Relaxed crystal structures

YAgSn (P-62m), relaxed in r2SCAN:
{"group": "P-62m", "cell": {"a": 7.402, "c": 4.474}, "sites": [["Y", "3f", 0.4266, 0, 0], ["Ag", "3g", 0.7536, 0, 0.5], ["Sn", "1a", 0, 0, 0], ["Sn", "2d", "1/3", "2/3", 0.5]]}
